Relaxed structures from a DFT study of interstitial H in amorphous In-Ga-Zn oxide (In:Ga:Zn = 3:2:1)

They can include metastable forms and reference structures, such as a clean host or a free molecule. Learned potentials proposed many of the starting structures, and made any amorphous part.

A periodic cell (Ga24HIn36O102Zn12, charge +1), relaxed in r2SCAN:
175
Lattice="12.9798 0 0 0 12.9798 0 0 0 12.9798" pbc="T T T"
O 2.358 3.306 0.043
O 1.845 6.704 0.133
O 3.631 11.216 0.135
O 4.483 4.992 0.327
Ga 10.045 1.116 0.538
In 8.087 3.325 0.542
In 8.232 7.582 0.5
O 0.466 9.234 0.549
In 10.944 5.055 0.692
O 8.2 1.153 0.755
In 4.534 2.944 0.772
O 4.274 8.568 0.859
Ga 0.945 3.763 1.146
O 8.924 5.459 1.086
Zn 4.044 12.978 1.093
O 10.209 2.869 1.234
O 12.028 6.831 1.205
O 11.187 12.815 1.153
In 9.942 10.88 1.253
In 0.257 0.431 1.543
Ga 5.725 5.784 1.543
Zn 2.861 7.467 1.601
Ga 4.601 10.174 1.649
O 9.362 8.737 1.826
O 0.811 11.431 1.858
O 2.428 0.47 2.131
O 5.394 1.492 2.139
O 0.118 2.394 2.08
O 6.748 4.142 2.062
O 5.361 11.852 2.061
In 7.071 0.193 2.264
O 1.53 4.905 2.523
O 8.44 11.63 2.506
O 4.262 6.334 2.634
O 6.948 6.808 2.641
In 0.063 9.486 2.625
O 3.969 3.487 2.777
O 11.439 4.829 2.906
O 11.177 10.463 2.86
In 0.025 6.291 3.047
O 1.532 7.883 2.979
O 3.191 10.408 2.953
In 11.336 2.783 3.163
In 8.248 5.229 3.23
O 5.806 9.559 3.164
Ga 3.188 5.01 3.382
In 3.397 1.646 3.547
Ga 10.085 8.227 3.481
Ga 1.815 11.868 3.461
Zn 6.143 2.864 3.558
O 10.478 0.899 3.804
O 0.199 0.093 3.916
O 11.904 8.014 3.855
In 7.641 10.304 3.863
In 5.583 7.65 3.95
O 7.488 1.338 4.118
In 4.666 11.353 4.188
In 11.367 11.98 4.207
O 9.353 3.618 4.327
O 9.472 6.584 4.303
O 0.891 10.464 4.382
In 2.448 9.06 4.64
O 3.081 12.746 4.622
Ga 9.154 1.738 4.71
O 9.177 9.289 4.719
O 6.537 11.81 4.833
O 6.68 4.351 4.923
Zn 10.878 5.238 4.856
O 3.83 7.558 4.927
O 4.926 1.876 4.994
O 1.965 2.397 5
Ga 0.462 1.371 5.213
O 3.194 4.857 5.232
O 12.874 5.652 5.201
O 12.183 2.72 5.293
Zn 12.618 7.597 5.716
O 6.591 8.161 5.732
O 3.929 10.233 5.771
In 6.404 0.544 6.002
In 1.191 4.167 6.024
Zn 8.585 7.954 6.053
In 4.994 3.674 6.173
H 7.105 6.242 6.165
O 1.432 8.035 6.241
O 11.15 11.462 6.184
Zn 3.078 1.04 6.327
In 8.285 3.949 6.374
O 9.416 1.919 6.552
In 3.35 6.6 6.644
O 1.034 0.593 6.842
O 10.388 4.741 6.772
O 7.81 6.059 6.811
O 10.985 7.758 6.79
O 6.694 2.381 6.981
O 4.549 12.945 7.238
Ga 5.797 8.621 7.331
Ga 4.288 11.112 7.322
O 7.857 12.539 7.29
O 3.628 2.668 7.407
In 11.276 2.847 7.376
In 12.577 12.2 7.537
O 5.037 5.26 7.642
Zn 1.517 9.3 7.635
O 8.597 9.27 7.64
In 10.674 9.759 7.61
O 2.037 5.373 7.662
O 0.37 3.136 7.811
Ga 10.829 6.233 7.836
O 4.052 8.17 7.845
O 5.946 10.408 7.832
Ga 9.499 0.271 7.918
O 11.316 0.821 8.144
O 12.768 10.197 8.146
Ga 7.79 10.921 8.231
O 2.744 10.697 8.265
O 7.857 4.057 8.529
Ga 6.652 5.764 8.461
O 6.556 7.635 8.696
O 9.802 11.512 8.693
Ga 0.899 1.68 8.819
Ga 7.194 2.306 8.764
Zn 4.288 1.047 8.926
In 3.067 3.999 8.933
O 12.145 5.841 9.017
Zn 0.973 6.367 9.038
O 9.574 6.607 9.159
O 8.68 1.302 9.285
O 1.519 8.179 9.318
O 0.728 12.782 9.354
O 10.719 3.383 9.505
O 2.596 1.925 9.599
In 8.265 8.272 9.679
O 10.718 8.986 9.715
Ga 2.185 11.678 9.701
O 5.849 1.711 9.782
In 3.524 8.432 9.852
O 7.808 10.321 10.067
In 9.072 4.848 10.224
In 12.844 9.484 10.232
O 1.454 4.911 10.337
O 7.15 5.744 10.293
O 3.706 12.484 10.283
Ga 9.789 2.098 10.503
O 0.164 2.119 10.581
Zn 10.054 10.811 10.585
O 4.086 4.204 10.671
In 12.421 4.246 10.655
Ga 10.746 7.269 10.765
O 1.703 10.394 10.924
O 4.767 9.627 10.987
In 12.373 0.15 11.115
O 11.902 11.151 11.145
O 4.244 7.009 11.224
O 12.471 7.709 11.3
O 8.796 3.26 11.524
O 10.74 5.475 11.47
Ga 4.575 11.392 11.491
Zn 5.966 1.227 11.64
In 5.765 5.007 11.555
O 9.121 7.789 11.577
O 10.568 1.001 11.702
In 2.248 1.706 11.656
In 2.792 5.348 11.927
Ga 7.425 10.75 11.863
O 6.211 12.168 11.872
Ga 5.287 8.218 12.313
O 9.167 11.085 12.349
O 1.027 0.116 12.487
O 4.12 1.22 12.526
O 6.26 3.064 12.45
O 12.708 4.265 12.847
O 6.834 9.255 12.775
O 6.399 6.652 12.948
In 1.541 10.915 12.938
Ga 0.21 7.507 12.963

A periodic cell (Ga24HIn36O102Zn12, charge +1), relaxed in HSE06:
175
Lattice="12.9798 0 0 0 12.9798 0 0 0 12.9798" pbc="T T T"
O 2.349 3.313 0.034
O 1.853 6.719 0.111
O 3.625 11.226 0.148
O 4.488 4.987 0.331
In 8.255 7.578 0.45
Ga 10.049 1.127 0.528
In 8.088 3.326 0.532
O 0.479 9.242 0.57
In 10.949 5.054 0.693
O 8.206 1.163 0.755
In 4.543 2.948 0.78
O 4.282 8.586 0.872
Zn 4.038 0.005 1.112
Ga 0.936 3.757 1.146
O 8.935 5.463 1.078
O 11.183 12.826 1.141
O 10.201 2.872 1.233
O 12.049 6.81 1.195
In 9.928 10.886 1.258
In 0.251 0.427 1.548
Ga 5.729 5.78 1.56
Zn 2.86 7.466 1.6
Ga 4.59 10.185 1.674
O 9.382 8.719 1.785
O 0.817 11.443 1.857
O 2.426 0.482 2.149
O 5.401 1.497 2.136
O 0.108 2.384 2.069
O 6.766 4.136 2.062
O 5.36 11.855 2.083
In 7.068 0.204 2.246
O 1.528 4.908 2.51
O 8.408 11.624 2.482
O 4.251 6.327 2.635
In 0.056 9.494 2.631
O 6.924 6.777 2.692
O 3.956 3.476 2.773
O 11.179 10.495 2.849
O 11.461 4.813 2.896
In 0.028 6.291 3.038
O 1.523 7.887 2.98
O 3.191 10.417 2.969
In 11.336 2.776 3.153
In 8.259 5.225 3.213
O 5.797 9.557 3.183
Ga 3.183 5.002 3.378
Ga 10.066 8.204 3.453
Ga 1.813 11.874 3.465
In 3.39 1.651 3.562
Zn 6.154 2.853 3.568
O 10.482 0.898 3.814
O 11.89 8.016 3.829
O 0.2 0.095 3.924
In 7.616 10.329 3.853
In 5.57 7.654 3.964
O 7.492 1.311 4.116
In 4.651 11.354 4.208
In 11.38 11.985 4.212
O 9.349 3.616 4.309
O 9.487 6.564 4.268
O 0.894 10.461 4.365
In 2.437 9.057 4.646
O 3.08 12.752 4.62
Ga 9.151 1.744 4.7
O 9.126 9.262 4.665
Zn 10.888 5.226 4.843
O 6.683 4.311 4.944
O 3.82 7.561 4.934
O 6.514 11.795 4.863
O 4.919 1.871 5.002
O 1.961 2.403 5.011
Ga 0.461 1.376 5.219
O 3.189 4.857 5.229
O 12.89 5.65 5.188
O 12.175 2.713 5.283
Zn 12.622 7.601 5.694
O 6.561 8.127 5.755
O 3.899 10.243 5.781
In 6.4 0.54 6.005
In 1.203 4.177 6.024
Zn 8.552 7.974 6.042
In 5.005 3.658 6.19
H 7.109 6.224 6.162
O 1.428 8.055 6.247
O 11.188 11.433 6.173
Zn 3.077 1.038 6.335
In 8.29 3.943 6.371
O 9.403 1.946 6.538
In 3.372 6.589 6.645
O 1.025 0.585 6.836
O 10.41 4.742 6.769
O 7.82 6.046 6.797
O 11.008 7.766 6.796
O 6.685 2.358 6.99
O 4.543 12.936 7.248
Ga 4.288 11.103 7.332
O 7.859 12.541 7.288
O 3.634 2.673 7.427
In 11.275 2.845 7.357
Ga 5.807 8.603 7.361
In 12.574 12.206 7.539
O 5.062 5.266 7.617
O 8.615 9.283 7.62
In 10.691 9.758 7.611
O 2.052 5.376 7.666
Zn 1.516 9.296 7.663
O 0.368 3.128 7.793
Ga 10.834 6.236 7.829
O 5.949 10.396 7.83
Ga 9.492 0.271 7.923
O 4.071 8.137 7.871
O 11.302 0.823 8.096
O 12.771 10.214 8.168
Ga 7.797 10.92 8.216
O 2.757 10.691 8.292
O 7.867 4.048 8.513
Ga 6.669 5.755 8.456
O 6.603 7.624 8.705
O 9.804 11.512 8.675
Ga 0.895 1.693 8.833
Ga 7.2 2.304 8.762
Zn 4.29 1.049 8.935
In 3.054 3.996 8.941
Zn 0.976 6.368 9.047
O 12.128 5.9 9.056
O 9.568 6.59 9.142
O 8.69 1.31 9.284
O 1.534 8.183 9.348
O 0.726 12.798 9.35
O 10.731 3.387 9.501
O 2.588 1.937 9.62
In 8.311 8.286 9.657
O 10.713 8.979 9.698
Ga 2.175 11.683 9.707
O 5.86 1.707 9.783
In 3.534 8.41 9.864
O 7.823 10.322 10.052
In 9.071 4.849 10.222
In 12.831 9.505 10.242
O 1.443 4.907 10.346
O 7.138 5.691 10.288
O 3.688 12.489 10.303
Ga 9.798 2.111 10.499
O 0.155 2.121 10.58
Zn 10.044 10.821 10.576
O 4.081 4.25 10.656
In 12.418 4.244 10.667
Ga 10.773 7.244 10.732
O 1.662 10.432 10.944
O 4.733 9.628 11.002
In 12.38 0.157 11.126
O 11.885 11.176 11.115
O 4.258 7.015 11.243
O 12.457 7.753 11.319
O 8.804 3.267 11.52
O 10.746 5.466 11.464
O 9.137 7.759 11.54
Ga 4.561 11.391 11.5
Zn 5.954 1.233 11.639
In 5.756 5.017 11.568
O 10.578 1.014 11.694
In 2.247 1.706 11.669
Ga 7.423 10.744 11.846
In 2.788 5.342 11.933
O 6.204 12.151 11.867
Ga 5.286 8.222 12.327
O 9.16 11.069 12.354
O 1.021 0.133 12.496
O 4.114 1.235 12.542
O 6.26 3.076 12.455
O 6.852 9.231 12.732
O 12.695 4.249 12.85
O 6.407 6.649 12.974
Ga 0.216 7.523 12.966
In 1.548 10.919 12.954

A periodic cell (Ga24HIn36O102Zn12, charge +1), relaxed in r2SCAN:
175
Lattice="12.9798 0 0 0 12.9798 0 0 0 12.9798" pbc="T T T"
O 2.347 3.314 0.031
O 6.606 9.576 -0.001
In 1.647 10.877 0
O 1.858 6.701 0.146
O 3.702 11.228 0.052
O 4.525 4.98 0.251
O 0.529 9.203 0.524
Ga 10.044 1.089 0.623
In 8.06 3.269 0.554
In 8.262 7.462 0.574
In 10.929 5.043 0.713
In 4.537 2.92 0.759
O 4.292 8.602 0.846
O 8.2 1.103 0.854
Ga 0.936 3.752 1.139
O 8.905 5.429 1.115
Zn 4.072 12.918 1.061
O 12.029 6.844 1.204
O 10.187 2.866 1.266
In 9.831 10.796 1.321
O 11.152 12.796 1.32
Ga 5.304 10.06 1.369
In 0.26 0.395 1.548
Ga 5.701 5.796 1.478
Zn 2.861 7.561 1.596
O 9.341 8.684 1.863
O 0.791 11.377 1.895
O 6.707 4.13 2.025
O 5.442 11.805 2
O 2.443 0.412 2.129
O 0.114 2.37 2.059
O 5.383 1.441 2.162
In 7.108 0.156 2.399
O 1.517 4.893 2.517
O 4.254 6.336 2.593
O 6.945 6.795 2.576
In 0.03 9.436 2.565
O 3.932 3.467 2.733
O 8.499 11.58 2.763
O 11.436 4.821 2.9
O 11.161 10.398 2.859
In 0.028 6.277 3.043
O 1.527 7.899 2.995
O 5.914 9.529 3.118
O 3.025 10.402 3.078
In 11.358 2.784 3.179
In 8.185 5.188 3.265
Ga 3.189 5.006 3.352
Ga 1.833 11.89 3.447
In 3.393 1.626 3.547
Ga 10.086 8.207 3.53
Zn 6.11 2.864 3.555
O 10.396 0.991 3.814
O 0.166 0.051 3.917
In 5.634 7.62 3.944
O 11.913 7.992 3.865
In 11.19 12.076 4.033
In 4.63 11.278 4.059
O 7.477 1.363 4.18
In 7.625 10.261 4.184
O 9.456 6.547 4.273
O 9.339 3.659 4.421
O 0.81 10.421 4.483
In 2.518 9.004 4.64
O 3.086 12.739 4.64
Ga 9.118 1.81 4.816
O 6.442 11.855 4.827
O 6.669 4.393 4.862
Zn 10.873 5.238 4.858
O 3.91 7.506 4.943
O 9.23 9.202 4.852
O 4.91 1.93 4.992
O 1.939 2.332 5.015
H 0.116 10.611 5.148
O 3.17 4.834 5.201
O 12.877 5.625 5.178
Ga 0.423 1.304 5.257
O 12.193 2.707 5.297
O 6.605 8.502 5.638
Zn 12.64 7.54 5.732
O 3.98 10.208 5.753
In 6.352 0.575 6.017
In 1.19 4.138 6.002
Zn 8.467 7.784 6.047
O 11.435 11.305 5.967
In 5.016 3.701 6.192
O 1.454 8.038 6.202
Zn 3.03 1.08 6.337
In 8.253 4.172 6.395
O 9.491 1.828 6.625
In 3.402 6.54 6.654
O 10.417 4.761 6.784
O 11.048 7.744 6.833
O 0.962 0.541 6.894
O 6.736 2.414 6.946
O 7.942 6.169 6.95
O 4.512 0.011 7.215
Ga 5.741 8.715 7.269
Ga 4.201 11.174 7.271
O 7.875 12.546 7.335
O 3.632 2.7 7.419
In 11.29 2.918 7.409
In 10.657 9.741 7.512
O 5.09 5.343 7.558
O 2.02 5.38 7.645
Zn 1.479 9.267 7.633
O 8.567 9.407 7.644
In 12.403 12.174 7.65
O 0.413 3.151 7.825
O 4.033 8.177 7.802
Ga 9.539 0.336 7.95
Ga 10.791 6.245 7.882
O 5.841 10.48 7.876
O 12.747 10.139 8.152
O 2.692 10.694 8.225
Ga 7.627 10.954 8.212
O 11.417 0.969 8.252
Ga 6.689 5.952 8.341
O 7.957 3.999 8.535
O 10.215 11.634 8.571
Ga 7.243 2.301 8.734
O 6.534 7.806 8.69
Ga 0.78 1.606 8.798
Zn 4.258 1.092 8.907
In 2.889 3.932 8.948
O 12.137 5.756 8.995
Zn 0.932 6.36 9.017
O 9.601 6.654 9.258
O 1.494 8.159 9.316
O 8.689 1.254 9.358
O 0.67 12.723 9.401
O 2.516 1.86 9.571
O 10.704 3.394 9.574
In 8.312 8.371 9.624
O 5.851 1.737 9.716
O 10.625 9.023 9.73
Ga 2.156 11.657 9.687
In 3.505 8.433 9.8
O 7.917 10.483 10.069
In 9.034 4.847 10.216
O 7.099 5.761 10.196
In 12.813 9.496 10.238
O 3.713 12.453 10.189
O 1.408 4.917 10.351
Zn 10.052 10.847 10.545
O 0.142 2.1 10.614
Ga 9.791 2.095 10.566
O 4.02 4.168 10.631
In 12.381 4.257 10.677
Ga 10.655 7.322 10.855
O 4.812 9.588 10.926
O 1.702 10.374 10.928
In 12.358 0.127 11.155
O 4.18 6.987 11.175
O 11.864 11.131 11.197
O 12.412 7.726 11.304
In 5.74 4.952 11.44
Ga 4.578 11.38 11.403
O 10.669 5.521 11.528
Zn 5.906 1.248 11.569
In 2.203 1.703 11.647
O 8.785 3.272 11.557
O 9.019 7.905 11.634
O 10.564 0.995 11.785
O 6.185 12.237 11.768
In 2.776 5.338 11.919
Ga 7.426 10.881 11.872
Ga 5.203 8.185 12.254
O 6.247 3.04 12.416
O 9.152 11.124 12.404
O 1.024 0.08 12.516
O 4.084 1.22 12.51
O 12.692 4.28 12.853
O 6.387 6.752 12.883
Ga 0.216 7.481 12.938

A periodic cell (Ga24HIn36O102Zn12, charge +1), relaxed in HSE06:
175
Lattice="12.9798 0 0 0 12.9798 0 0 0 12.9798" pbc="T T T"
O 2.34 3.331 0.017
In 1.639 10.881 0.012
O 1.859 6.722 0.117
O 3.679 11.247 0.051
O 4.537 4.984 0.252
In 8.06 3.272 0.538
O 0.511 9.216 0.541
Ga 10.05 1.103 0.599
In 8.294 7.434 0.558
In 10.935 5.026 0.713
O 8.207 1.116 0.837
In 4.545 2.931 0.759
O 4.277 8.623 0.859
Ga 0.93 3.753 1.134
O 8.917 5.427 1.113
Zn 4.055 12.927 1.065
O 12.042 6.813 1.193
O 10.182 2.868 1.262
In 9.823 10.808 1.327
O 11.163 12.817 1.281
Ga 5.294 10.071 1.386
In 0.258 0.395 1.545
Ga 5.705 5.8 1.492
Zn 2.85 7.556 1.598
O 9.356 8.671 1.836
O 0.798 11.389 1.895
O 0.115 2.364 2.048
O 6.725 4.125 2.022
O 5.42 11.811 2.024
O 2.441 0.425 2.146
O 5.395 1.455 2.15
In 7.097 0.169 2.355
O 1.517 4.907 2.497
O 4.244 6.329 2.591
O 6.928 6.772 2.624
In 0.013 9.452 2.573
O 3.913 3.455 2.72
O 8.433 11.566 2.7
O 11.464 4.791 2.89
O 11.162 10.451 2.851
In 0.025 6.279 3.035
O 1.504 7.912 2.993
O 5.902 9.525 3.129
O 3.021 10.41 3.104
In 11.364 2.762 3.167
Ga 3.183 4.998 3.345
In 8.178 5.173 3.269
Ga 1.841 11.902 3.447
Ga 10.057 8.164 3.512
In 3.39 1.634 3.557
Zn 6.129 2.842 3.558
O 10.407 0.969 3.813
O 11.89 7.995 3.838
O 0.185 0.065 3.928
In 5.616 7.627 3.957
In 7.613 10.276 4.143
In 4.62 11.276 4.085
In 11.247 12.081 4.071
O 7.485 1.319 4.17
O 9.475 6.505 4.238
O 9.336 3.638 4.419
O 0.794 10.429 4.471
In 2.499 9.008 4.648
O 3.092 12.752 4.637
Ga 9.121 1.791 4.802
Zn 10.888 5.208 4.844
O 9.173 9.172 4.798
O 6.69 4.355 4.871
O 3.884 7.507 4.935
O 6.428 11.814 4.872
O 4.914 1.924 4.992
O 1.944 2.345 5.029
O 3.174 4.83 5.192
O 12.892 5.628 5.167
H 0.119 10.61 5.151
Ga 0.434 1.317 5.272
O 12.183 2.693 5.285
Zn 12.628 7.55 5.711
O 6.569 8.463 5.663
O 3.946 10.216 5.765
In 6.355 0.557 6.015
In 1.207 4.156 6.005
O 11.464 11.298 5.985
Zn 8.441 7.816 6.073
In 5.041 3.677 6.203
O 1.428 8.075 6.204
Zn 3.043 1.083 6.341
In 8.274 4.173 6.383
O 9.495 1.81 6.608
In 3.445 6.519 6.645
O 10.439 4.752 6.783
O 11.055 7.753 6.848
O 0.958 0.545 6.903
O 6.739 2.385 6.942
O 7.977 6.161 6.945
O 4.514 12.978 7.22
Ga 5.75 8.694 7.301
Ga 4.201 11.162 7.284
O 7.87 12.541 7.346
O 3.648 2.706 7.433
In 11.295 2.904 7.39
O 5.135 5.345 7.516
O 2.053 5.383 7.645
O 8.583 9.414 7.641
In 10.674 9.738 7.556
Zn 1.475 9.263 7.666
In 12.403 12.18 7.665
O 0.413 3.149 7.801
O 4.053 8.138 7.824
Ga 9.535 0.335 7.942
Ga 10.799 6.241 7.879
O 5.84 10.462 7.884
O 11.412 0.97 8.233
O 12.745 10.152 8.192
O 2.7 10.688 8.249
Ga 7.624 10.947 8.21
Ga 6.725 5.934 8.333
O 7.965 3.994 8.508
O 10.214 11.639 8.562
Ga 7.247 2.299 8.723
O 6.578 7.786 8.699
Ga 0.782 1.616 8.798
Zn 4.262 1.088 8.913
In 2.886 3.928 8.954
O 12.141 5.778 9.006
Zn 0.946 6.359 9.018
O 8.697 1.267 9.345
O 9.607 6.645 9.258
O 1.513 8.159 9.348
O 0.671 12.737 9.401
O 2.514 1.874 9.583
O 10.712 3.401 9.566
In 8.34 8.379 9.623
O 5.858 1.744 9.711
O 10.607 9.026 9.735
Ga 2.147 11.659 9.695
In 3.519 8.4 9.808
O 7.911 10.479 10.068
In 9.041 4.839 10.206
O 7.101 5.712 10.191
O 3.698 12.457 10.2
In 12.801 9.517 10.263
O 1.408 4.912 10.354
O 0.14 2.105 10.603
Ga 9.798 2.103 10.55
O 4.02 4.213 10.615
Zn 10.039 10.861 10.551
In 12.382 4.261 10.674
Ga 10.66 7.306 10.851
O 4.774 9.59 10.935
O 1.66 10.409 10.95
In 12.367 0.139 11.16
O 4.202 6.992 11.197
O 11.85 11.159 11.181
O 12.394 7.76 11.319
In 5.731 4.97 11.446
Ga 4.563 11.381 11.409
O 8.795 3.276 11.548
O 10.675 5.513 11.524
Zn 5.893 1.262 11.563
O 9.019 7.883 11.624
In 2.195 1.715 11.652
O 10.571 1.005 11.763
O 6.172 12.238 11.758
In 2.775 5.339 11.921
Ga 7.412 10.887 11.87
Ga 5.198 8.205 12.279
O 6.248 3.059 12.415
O 9.135 11.107 12.415
O 1.018 0.105 12.52
O 4.074 1.245 12.519
O 12.679 4.257 12.846
O 6.395 6.776 12.916
Ga 0.213 7.497 12.944
O 6.565 9.607 12.973

A periodic cell (Ga24HIn36O102Zn12, charge +1), relaxed in r2SCAN:
175
Lattice="12.9798 0 0 0 12.9798 0 0 0 12.9798" pbc="T T T"
O 2.385 3.382 0.044
O 6.608 9.557 0.009
O 3.698 11.256 0.008
O 1.86 6.776 0.137
O 4.551 5.002 0.295
O 0.418 9.293 0.536
Ga 10.099 1.05 0.615
In 8.097 3.234 0.564
In 8.27 7.51 0.591
In 10.952 5.068 0.703
In 4.557 2.926 0.772
O 4.308 8.583 0.785
O 8.254 1.061 0.898
Zn 4.1 12.94 1.016
O 8.943 5.475 1.1
O 10.201 2.862 1.207
Ga 0.955 3.697 1.177
O 12.037 6.847 1.193
O 11.253 12.763 1.248
In 9.9 10.819 1.33
Ga 5.282 10.03 1.384
Ga 5.725 5.82 1.498
Zn 2.891 7.586 1.589
In 0.449 0.288 1.696
O 2.536 0.923 1.728
O 9.369 8.726 1.879
O 5.461 11.815 1.949
O 6.772 4.167 2.02
O 1.211 11.337 1.977
O 0.105 2.318 2.08
O 5.439 1.469 2.178
In 7.14 0.153 2.464
O 1.541 4.875 2.538
H 2.584 10.617 2.489
O 4.28 6.39 2.617
O 6.977 6.828 2.57
In 0.134 9.56 2.658
O 4.054 3.542 2.786
O 11.436 4.828 2.894
O 3.329 10.064 2.857
O 11.237 10.441 2.873
O 8.663 11.637 2.91
In 0.038 6.287 3.023
O 1.546 7.886 2.983
In 11.32 2.782 3.099
O 5.992 9.543 3.1
In 8.244 5.235 3.222
In 3.344 1.679 3.44
Ga 3.214 5.05 3.361
Zn 6.087 2.914 3.531
Ga 10.13 8.24 3.542
O 10.318 1.031 3.764
O 12.956 0.051 3.895
In 5.671 7.652 3.946
O 11.952 8.005 3.864
In 4.586 11.341 3.957
In 10.895 12.042 4.104
O 7.434 1.422 4.207
In 7.627 10.275 4.247
O 9.482 6.58 4.295
O 9.305 3.719 4.392
O 3.027 12.748 4.421
In 2.535 8.931 4.646
O 0.88 10.264 4.634
O 6.409 11.922 4.699
Ga 1.379 11.975 4.664
Ga 9.088 1.878 4.795
O 6.6 4.392 4.87
Zn 10.894 5.216 4.866
O 9.272 9.232 4.872
O 4.781 1.875 5.012
O 1.881 2.331 5.002
O 3.983 7.517 5.002
Ga 0.293 1.416 5.178
O 3.172 4.858 5.216
O 12.895 5.614 5.182
O 12.059 2.748 5.265
O 6.636 8.557 5.629
O 3.85 10.356 5.649
Zn 12.66 7.556 5.715
In 6.326 0.581 6.002
In 1.22 4.16 6.027
Zn 8.488 7.769 6.047
O 10.988 11.529 6.122
Zn 3.157 1.177 6.217
In 4.991 3.714 6.168
O 1.503 7.935 6.246
O 0.984 0.021 6.289
In 8.232 4.18 6.374
O 9.396 1.931 6.613
In 3.366 6.569 6.693
O 10.406 4.757 6.794
O 6.666 2.438 6.933
O 7.849 6.161 6.917
O 11.098 7.757 6.86
O 7.791 12.553 7.246
O 4.461 12.978 7.191
Ga 5.827 8.706 7.303
Ga 4.232 11.14 7.252
O 3.603 2.701 7.426
In 11.227 2.867 7.431
In 10.585 9.76 7.511
In 12.441 12.221 7.53
O 0.4 2.805 7.635
Zn 1.421 9.299 7.562
O 2.031 5.315 7.682
O 5.002 5.265 7.695
O 8.525 9.287 7.659
O 4.063 8.233 7.766
O 5.897 10.494 7.82
Ga 9.44 0.3 7.884
Ga 10.851 6.235 7.875
O 12.689 10.212 8.08
O 11.262 0.83 8.171
O 2.686 10.682 8.187
Ga 7.764 10.959 8.262
Ga 6.676 5.877 8.375
O 7.899 4.044 8.53
Ga 7.203 2.33 8.706
O 6.488 7.732 8.719
O 9.719 11.53 8.659
Zn 4.243 1.075 8.909
O 12.207 5.633 8.922
In 3.16 4.04 8.97
Ga 0.907 1.799 9.059
Zn 0.963 6.354 9.054
O 0.739 12.877 9.232
O 8.642 1.284 9.306
O 9.657 6.64 9.252
O 1.47 8.184 9.258
O 10.734 3.348 9.567
Ga 2.145 11.699 9.615
O 5.818 1.785 9.703
O 2.616 2.002 9.732
In 8.261 8.282 9.655
O 10.652 9.021 9.729
In 3.489 8.484 9.759
O 7.805 10.336 10.123
In 9.077 4.835 10.2
O 7.172 5.798 10.236
In 12.793 9.497 10.175
O 3.702 12.469 10.15
O 1.457 4.923 10.368
Ga 9.759 2.065 10.538
Zn 9.992 10.821 10.567
O 0.134 2.141 10.728
O 4.125 4.245 10.712
In 12.407 4.301 10.732
Ga 10.672 7.345 10.862
O 4.801 9.625 10.893
O 1.657 10.425 10.851
O 11.848 11.188 11.018
O 4.162 7.037 11.138
In 12.358 0.148 11.176
O 12.442 7.729 11.286
Ga 4.595 11.415 11.372
Zn 5.966 1.275 11.543
O 8.8 3.27 11.541
In 5.839 4.992 11.523
O 10.716 5.521 11.507
O 9.047 7.892 11.648
O 10.531 0.961 11.75
O 6.215 12.247 11.728
In 2.262 1.675 11.806
In 2.805 5.382 11.949
Ga 7.414 10.854 11.888
Ga 5.213 8.206 12.204
O 6.293 3.054 12.443
O 9.151 11.099 12.425
O 1.019 0.041 12.498
O 4.196 1.245 12.463
O 12.714 4.264 12.894
O 6.405 6.768 12.876
In 1.637 10.881 12.916
Ga 0.21 7.554 12.957
